Relaxed structures from a DFT study of Al on Ga's site at the perfect basal screw dislocation in GaN (P63mc)

They can include metastable forms and reference structures, such as a clean host or a free molecule. Learned potentials proposed many of the starting structures, and made any amorphous part.

The defect in the dipole's cell (AlGa287N288), relaxed in r2SCAN:
576
Lattice="16.6421 -15.5336 1.5917 16.5744 15.5336 -1.592 0 0 12.7345" pbc="T T T"
N 23.266 7.444 -0.687
Ga 10.367 8.083 -0.626
N 12.207 7.45 -0.474
Ga 21.429 8.093 -0.516
N 21.435 10.045 -0.495
Ga 12.21 10.667 -0.487
N 21.429 4.878 -0.407
Ga 12.22 5.501 -0.417
N 17.691 7.475 -0.407
Al 15.897 8.087 -0.399
N 15.9 9.987 -0.401
Ga 17.73 10.67 -0.396
N 15.904 4.862 -0.314
Ga 17.735 5.519 -0.324
N 17.731 12.623 -0.322
Ga 15.896 13.265 -0.297
N 12.205 2.265 -0.183
Ga 21.402 2.927 -0.247
N 17.723 2.275 -0.136
Ga 15.892 2.916 -0.145
N 15.928 -0.317 0.137
Ga 17.756 0.329 0.112
N 21.446 -0.319 0.203
Ga 12.241 0.319 0.181
N 3.86 2.274 0.209
Ga 29.743 2.911 0.196
N 17.768 -2.902 0.324
Ga 15.929 -2.267 0.299
Ga 23.252 0.351 0.275
N 12.246 -2.918 0.39
Ga 21.462 -2.27 0.419
N 10.43 -0.324 0.378
N 26 2.248 0.35
Ga 10.413 -2.268 0.532
N 23.299 -2.893 0.629
Ga 7.61 2.903 0.562
N 7.613 4.853 0.611
Ga 26.051 5.49 0.629
N 10.404 -5.499 0.653
Ga 23.309 -4.848 0.655
N 27.012 -5.499 0.94
Ga 6.7 -4.848 0.938
Ga 24.2 8.086 0.883
N 6.69 -2.893 0.965
Ga 24.217 2.904 1.031
N 24.22 4.853 0.982
Ga 9.444 5.49 0.965
N 9.432 7.443 0.951
Ga 27.022 -2.269 1.061
N 20.493 7.462 1.087
Ga 13.145 8.086 1.12
N 13.138 10.034 1.11
Ga 20.502 10.679 1.113
N 28.854 -2.92 1.204
Ga 4.854 -2.271 1.175
N 27.038 -0.325 1.216
N 9.393 2.248 1.244
N 13.15 4.864 1.198
Ga 20.499 5.514 1.186
N 15 7.469 1.153
Ga 18.651 8.094 1.171
N 18.663 10.045 1.186
Ga 14.98 10.665 1.185
Ga 6.644 0.35 1.318
N 18.661 4.877 1.271
Ga 14.984 5.513 1.26
N 14.976 12.617 1.276
Ga 18.657 13.264 1.277
N 4.838 -0.32 1.391
Ga 28.849 0.315 1.413
N 20.467 2.276 1.385
Ga 13.137 2.915 1.398
Ga 18.644 2.925 1.432
N 32.536 -0.32 1.457
Ga 1.148 0.327 1.482
N 14.968 2.271 1.461
N 15.002 -13.265 1.725
N 18.685 -0.315 1.73
Ga 15 0.323 1.711
Ga 20.509 0.34 1.745
Ga 18.679 -12.613 1.753
N 13.176 -0.323 1.788
N 28.812 2.261 1.778
Ga 4.794 2.925 1.841
N 18.698 -10.662 1.912
Ga 15.015 -10.031 1.921
N 15.008 -2.909 1.907
Ga 18.692 -2.266 1.908
Ga 26.986 2.906 1.944
N 13.18 -10.675 1.987
Ga 20.535 -10.021 1.999
N 15.008 -8.081 1.993
Ga 18.695 -7.438 2.009
N 18.698 -5.488 1.999
Ga 15.009 -4.858 1.994
N 20.53 -2.901 2.011
Ga 13.17 -2.272 1.955
N 24.296 -0.312 2.02
Ga 9.445 0.319 1.96
N 6.59 2.242 2.025
N 20.535 -8.072 2.095
Ga 13.168 -7.447 2.061
N 13.171 -5.499 2.075
Ga 20.538 -4.854 2.072
N 9.463 -8.091 2.234
N 9.463 -2.906 2.166
Ga 24.249 -2.256 2.231
N 26.996 4.85 2.18
Ga 6.664 5.489 2.193
Ga 24.237 -7.448 2.302
N 24.243 -5.493 2.269
Ga 9.472 -4.857 2.258
N 7.634 -5.493 2.508
Ga 26.081 -4.857 2.519
Ga 7.64 -2.256 2.546
N 23.265 7.444 2.496
N 26.071 -2.906 2.612
N 10.39 4.851 2.597
Ga 23.27 5.49 2.584
Ga 10.37 8.083 2.556
N 12.214 7.451 2.705
Ga 21.427 8.092 2.665
N 21.434 10.045 2.688
Ga 12.212 10.668 2.696
N 3.921 -2.902 2.766
Ga 29.78 -2.276 2.822
N 7.687 -0.312 2.758
Ga 26.054 0.318 2.817
N 23.197 2.243 2.752
Ga 10.378 2.908 2.833
N 21.428 4.878 2.776
Ga 12.221 5.501 2.766
N 17.737 7.459 2.776
Ga 15.897 8.09 2.775
N 15.9 10.04 2.782
Ga 17.738 10.679 2.788
Ga 21.402 2.927 2.937
N 15.903 4.869 2.867
Ga 17.74 5.51 2.86
N 17.735 12.629 2.862
Ga 15.895 13.262 2.885
N 2.077 -0.318 3.047
N 29.785 -0.326 2.99
Ga 3.901 0.338 3.032
N 12.205 2.264 2.999
N 17.723 2.277 3.046
Ga 15.891 2.918 3.037
Ga 31.608 0.321 3.067
N 17.757 -13.26 3.322
Ga 15.926 -12.619 3.332
N 15.928 -0.317 3.32
Ga 17.756 0.33 3.296
N 21.446 -0.319 3.386
Ga 12.241 0.318 3.364
N 3.86 2.274 3.392
Ga 29.743 2.911 3.379
N 15.938 -10.669 3.499
Ga 17.774 -10.025 3.51
N 17.768 -2.903 3.508
Ga 15.929 -2.267 3.483
Ga 23.252 0.351 3.459
N 26 2.248 3.534
N 21.464 -10.657 3.592
Ga 12.253 -10.034 3.603
N 17.772 -8.076 3.593
Ga 15.931 -7.442 3.585
N 15.934 -5.492 3.587
Ga 17.772 -4.853 3.582
N 12.246 -2.918 3.573
Ga 21.462 -2.27 3.603
N 10.43 -0.324 3.561
N 12.239 -8.084 3.66
Ga 21.466 -7.442 3.702
N 21.47 -5.489 3.681
Ga 12.244 -4.865 3.673
Ga 10.413 -2.268 3.716
Ga 7.61 2.903 3.746
Ga 10.398 -7.451 3.812
N 10.404 -5.499 3.837
Ga 23.309 -4.848 3.839
N 23.299 -2.893 3.813
N 7.614 4.853 3.795
Ga 26.051 5.49 3.812
N 23.303 -8.09 3.872
N 27.014 -5.499 4.124
Ga 6.699 -4.848 4.122
N 6.69 -2.893 4.148
Ga 9.445 5.49 4.148
N 9.434 7.443 4.134
Ga 24.2 8.085 4.066
Ga 27.022 -2.269 4.245
Ga 24.217 2.904 4.215
N 24.22 4.853 4.166
N 20.499 7.462 4.274
Ga 13.136 8.087 4.308
N 13.138 10.035 4.294
Ga 20.504 10.679 4.297
N 28.855 -2.919 4.388
Ga 4.853 -2.271 4.358
N 27.038 -0.325 4.4
N 9.393 2.248 4.427
N 13.147 4.86 4.382
Ga 14.982 5.504 4.447
Ga 20.5 5.513 4.37
N 14.976 7.454 4.372
Ga 18.66 8.096 4.36
N 18.664 10.045 4.371
Ga 14.976 10.674 4.375
Ga 6.644 0.35 4.502
N 18.663 4.873 4.457
N 14.975 12.624 4.463
Ga 18.658 13.267 4.462
N 4.838 -0.32 4.575
N 32.536 -0.321 4.64
Ga 28.849 0.316 4.596
N 14.968 2.272 4.644
N 20.468 2.275 4.569
Ga 13.135 2.913 4.582
Ga 18.645 2.922 4.617
Ga 1.148 0.326 4.665
N 15.002 -13.264 4.909
Ga 18.679 -12.613 4.936
N 18.685 -0.315 4.913
Ga 15 0.323 4.894
Ga 20.509 0.34 4.929
N 13.176 -0.322 4.971
N 28.812 2.262 4.961
Ga 4.794 2.926 5.024
N 18.698 -10.662 5.096
Ga 15.015 -10.031 5.105
N 15.008 -2.909 5.09
Ga 13.17 -2.272 5.138
Ga 18.692 -2.265 5.091
Ga 9.445 0.319 5.144
Ga 26.986 2.907 5.128
N 13.18 -10.675 5.171
Ga 20.535 -10.021 5.183
N 15.008 -8.081 5.176
Ga 13.168 -7.447 5.245
Ga 18.695 -7.438 5.192
N 18.698 -5.488 5.183
Ga 15.009 -4.858 5.177
N 20.53 -2.901 5.195
N 24.296 -0.312 5.203
N 6.59 2.242 5.209
N 20.535 -8.072 5.279
N 13.171 -5.499 5.259
Ga 20.538 -4.854 5.256
N 9.463 -2.906 5.349
N 9.463 -8.091 5.417
Ga 9.471 -4.857 5.441
Ga 24.249 -2.256 5.415
N 26.996 4.851 5.364
Ga 6.664 5.49 5.377
Ga 24.238 -7.448 5.485
N 24.243 -5.493 5.453
N 7.633 -5.493 5.691
Ga 26.081 -4.857 5.703
Ga 7.64 -2.256 5.73
N 23.267 7.444 5.68
Ga 10.367 8.083 5.741
N 26.072 -2.906 5.795
N 10.389 4.851 5.781
Ga 23.271 5.49 5.768
N 7.687 -0.312 5.941
N 23.198 2.243 5.935
N 12.208 7.45 5.893
Ga 21.43 8.092 5.851
N 21.435 10.045 5.872
Ga 12.211 10.668 5.881
N 3.922 -2.902 5.95
Ga 29.779 -2.273 6.006
Ga 26.054 0.319 6.001
Ga 10.378 2.908 6.017
N 21.429 4.877 5.961
Ga 12.22 5.5 5.95
Ga 17.74 5.509 6.043
N 17.737 7.459 5.96
Ga 15.898 8.092 5.969
N 15.9 10.041 5.966
Ga 17.738 10.68 5.971
N 17.735 12.63 6.045
Ga 21.402 2.926 6.121
N 15.904 4.867 6.054
Ga 15.896 13.265 6.071
N 2.077 -0.316 6.232
N 29.784 -0.324 6.173
Ga 3.901 0.339 6.216
N 12.204 2.263 6.184
N 17.723 2.276 6.231
Ga 15.892 2.917 6.222
Ga 31.608 0.321 6.25
N 17.757 -13.26 6.506
Ga 15.926 -12.619 6.515
N 15.928 -0.317 6.504
Ga 12.24 0.318 6.548
Ga 17.756 0.329 6.48
N 21.446 -0.319 6.57
Ga 23.253 0.35 6.643
N 3.86 2.275 6.576
Ga 29.743 2.911 6.563
N 15.938 -10.669 6.683
Ga 17.774 -10.025 6.694
N 17.768 -2.902 6.691
Ga 15.929 -2.267 6.666
N 10.43 -0.324 6.745
N 26 2.248 6.718
N 21.464 -10.657 6.776
Ga 12.253 -10.034 6.786
N 12.239 -8.084 6.844
N 17.772 -8.075 6.777
Ga 15.931 -7.442 6.768
N 15.934 -5.492 6.771
Ga 17.772 -4.853 6.766
N 12.246 -2.918 6.757
Ga 21.462 -2.27 6.786
Ga 21.467 -7.442 6.885
N 21.47 -5.489 6.864
Ga 12.244 -4.865 6.856
Ga 10.413 -2.269 6.9
Ga 7.61 2.904 6.929
Ga 10.398 -7.451 6.995
N 10.404 -5.499 7.02
Ga 23.309 -4.848 7.023
N 23.299 -2.893 6.996
N 7.614 4.853 6.979
Ga 26.051 5.49 6.996
N 23.304 -8.09 7.056
N 27.013 -5.499 7.308
Ga 6.7 -4.848 7.306
N 6.69 -2.893 7.332
N 24.22 4.853 7.35
Ga 9.444 5.49 7.332
N 9.433 7.443 7.32
Ga 24.2 8.085 7.251
Ga 27.021 -2.269 7.429
Ga 24.217 2.904 7.399
Ga 4.854 -2.271 7.542
N 20.499 7.462 7.458
Ga 13.136 8.087 7.493
Ga 18.66 8.096 7.545
N 13.138 10.035 7.478
Ga 20.504 10.679 7.481
N 28.854 -2.918 7.572
N 27.038 -0.325 7.584
N 9.393 2.248 7.611
N 13.147 4.86 7.566
N 18.663 4.873 7.641
Ga 14.982 5.504 7.633
Ga 20.5 5.513 7.554
N 14.976 7.454 7.565
N 18.664 10.045 7.554
Ga 14.976 10.674 7.561
N 14.975 12.624 7.647
Ga 18.658 13.267 7.646
Ga 6.644 0.35 7.686
N 4.838 -0.32 7.758
N 32.536 -0.319 7.825
Ga 1.148 0.327 7.849
Ga 28.849 0.316 7.78
N 14.969 2.273 7.829
N 20.468 2.275 7.753
Ga 13.135 2.913 7.766
Ga 18.645 2.922 7.801
N 15.002 -13.264 8.092
Ga 18.679 -12.613 8.12
N 18.685 -0.314 8.097
Ga 15 0.324 8.079
Ga 20.509 0.34 8.113
N 28.812 2.262 8.145
N 13.176 -0.322 8.155
Ga 4.794 2.926 8.208
N 18.698 -10.662 8.279
Ga 15.015 -10.031 8.288
N 15.008 -2.909 8.274
Ga 13.17 -2.271 8.322
Ga 18.692 -2.265 8.275
Ga 9.445 0.319 8.328
Ga 26.986 2.907 8.312
N 13.18 -10.675 8.354
Ga 20.535 -10.021 8.366
N 15.008 -8.081 8.36
Ga 13.168 -7.447 8.428
Ga 18.695 -7.438 8.376
N 13.171 -5.499 8.442
N 18.698 -5.488 8.366
Ga 15.009 -4.858 8.361
Ga 20.538 -4.854 8.439
N 20.53 -2.901 8.378
N 24.295 -0.312 8.387
N 6.59 2.242 8.393
N 20.535 -8.072 8.462
N 9.463 -2.906 8.533
N 26.996 4.85 8.547
N 9.463 -8.091 8.601
N 24.243 -5.493 8.637
Ga 9.472 -4.857 8.626
Ga 24.249 -2.256 8.599
Ga 6.664 5.49 8.56
Ga 24.238 -7.448 8.669
N 7.633 -5.493 8.876
Ga 26.081 -4.857 8.887
Ga 7.64 -2.256 8.914
N 23.266 7.444 8.865
Ga 10.369 8.083 8.927
N 26.072 -2.907 8.979
N 10.389 4.851 8.965
Ga 23.27 5.49 8.952
Ga 21.428 8.092 9.036
N 3.922 -2.902 9.134
N 7.687 -0.312 9.125
N 23.197 2.243 9.119
N 21.428 4.878 9.145
Ga 12.221 5.501 9.134
N 12.213 7.451 9.081
N 17.737 7.459 9.143
N 21.435 10.045 9.057
Ga 12.212 10.667 9.065
Ga 29.779 -2.273 9.19
Ga 26.054 0.318 9.185
Ga 10.378 2.908 9.201
N 15.903 4.87 9.24
Ga 17.74 5.51 9.227
Ga 15.897 8.091 9.162
N 15.9 10.04 9.15
Ga 17.739 10.679 9.154
N 17.735 12.629 9.229
Ga 21.402 2.927 9.305
Ga 15.895 13.262 9.256
N 2.077 -0.316 9.416
N 29.784 -0.324 9.357
Ga 3.901 0.339 9.399
Ga 31.608 0.32 9.434
N 12.205 2.264 9.368
N 17.723 2.278 9.415
Ga 15.891 2.919 9.407
N 17.757 -13.26 9.689
Ga 15.926 -12.619 9.699
N 15.928 -0.317 9.688
Ga 12.241 0.318 9.732
Ga 17.756 0.33 9.664
Ga 29.743 2.911 9.747
Ga 15.93 -2.267 9.85
N 21.446 -0.319 9.754
Ga 23.252 0.351 9.826
N 3.86 2.274 9.759
N 15.938 -10.67 9.867
Ga 17.774 -10.026 9.877
Ga 17.772 -4.853 9.949
N 12.246 -2.918 9.941
N 17.768 -2.903 9.875
N 10.43 -0.324 9.928
N 26 2.248 9.901
N 21.464 -10.657 9.96
Ga 12.253 -10.035 9.97
N 12.24 -8.084 10.027
N 17.772 -8.076 9.961
Ga 15.931 -7.442 9.952
N 15.934 -5.492 9.954
N 21.47 -5.489 10.048
Ga 12.244 -4.865 10.04
Ga 21.462 -2.27 9.97
Ga 21.466 -7.442 10.069
Ga 10.413 -2.268 10.083
Ga 7.61 2.903 10.113
N 23.303 -8.09 10.239
Ga 10.399 -7.451 10.179
N 10.404 -5.499 10.204
Ga 23.309 -4.848 10.206
N 23.299 -2.893 10.18
N 7.613 4.853 10.162
Ga 26.051 5.49 10.18
Ga 24.201 8.086 10.435
N 27.014 -5.499 10.492
Ga 6.7 -4.848 10.489
N 6.69 -2.893 10.516
N 24.22 4.853 10.533
Ga 9.444 5.49 10.516
N 9.432 7.443 10.502
Ga 27.022 -2.269 10.613
Ga 24.217 2.904 10.582
N 20.493 7.463 10.644
Ga 4.853 -2.271 10.726
Ga 20.499 5.514 10.738
Ga 13.144 8.085 10.68
Ga 18.651 8.094 10.734
N 13.139 10.034 10.662
N 18.663 10.045 10.738
Ga 20.503 10.679 10.665
N 28.855 -2.919 10.756
N 27.038 -0.325 10.767
N 9.393 2.248 10.795
N 13.15 4.864 10.75
N 18.661 4.878 10.827
Ga 14.984 5.513 10.82
N 14.997 7.471 10.784
Ga 14.98 10.664 10.751
N 14.977 12.616 10.833
Ga 18.657 13.263 10.83
N 4.838 -0.32 10.942
Ga 6.644 0.35 10.869
N 20.467 2.277 10.936
Ga 13.137 2.915 10.95
N 32.536 -0.321 11.009
Ga 1.148 0.326 11.033
Ga 28.849 0.315 10.965
N 14.968 2.271 11.012
Ga 18.644 2.926 10.986
N 15.002 -13.265 11.276
Ga 18.679 -12.613 11.304
N 13.175 -0.322 11.339
N 18.685 -0.315 11.281
Ga 15 0.323 11.262
Ga 20.509 0.341 11.296
N 28.812 2.261 11.329
Ga 4.794 2.926 11.392
N 13.18 -10.675 11.538
N 18.698 -10.662 11.463
Ga 15.015 -10.031 11.472
Ga 20.535 -10.021 11.55
N 15.008 -8.081 11.544
Ga 15.009 -4.858 11.544
N 15.008 -2.909 11.458
Ga 13.17 -2.272 11.506
Ga 18.692 -2.266 11.459
Ga 9.445 0.319 11.511
Ga 26.986 2.906 11.495
N 20.534 -8.072 11.646
Ga 13.168 -7.447 11.612
Ga 18.695 -7.439 11.559
N 13.171 -5.499 11.626
N 18.698 -5.488 11.55
Ga 20.538 -4.854 11.623
N 20.53 -2.901 11.562
N 24.295 -0.312 11.571
N 6.59 2.242 11.576
N 9.463 -2.906 11.717
N 26.996 4.85 11.731
Ga 6.663 5.489 11.744
N 9.463 -8.091 11.785
N 24.243 -5.493 11.82
Ga 9.472 -4.857 11.809
Ga 24.249 -2.256 11.782
Ga 24.237 -7.448 11.853
N 7.634 -5.493 12.059
Ga 26.081 -4.857 12.07
Ga 7.64 -2.256 12.097
N 10.389 4.851 12.148
Ga 23.271 5.49 12.135
N 26.071 -2.907 12.163
N 3.921 -2.902 12.318
N 7.688 -0.312 12.309
N 23.197 2.243 12.303
Ga 29.781 -2.276 12.374
Ga 26.054 0.318 12.368
Ga 10.378 2.908 12.384
N 29.785 -0.326 12.541
N 2.077 -0.319 12.6
Ga 3.9 0.338 12.583
Ga 31.608 0.321 12.618
N 17.757 -13.261 12.873
Ga 15.926 -12.62 12.883
N 15.938 -10.67 13.05
N 21.463 -10.657 13.143
Ga 17.774 -10.025 13.061
N 17.772 -8.076 13.144
Ga 15.931 -7.442 13.135
N 15.934 -5.492 13.138
Ga 17.772 -4.853 13.133
Ga 12.253 -10.035 13.154
N 12.24 -8.084 13.211
N 21.47 -5.489 13.231
Ga 12.244 -4.865 13.223
Ga 21.466 -7.442 13.253
N 23.303 -8.09 13.423
Ga 10.398 -7.451 13.363
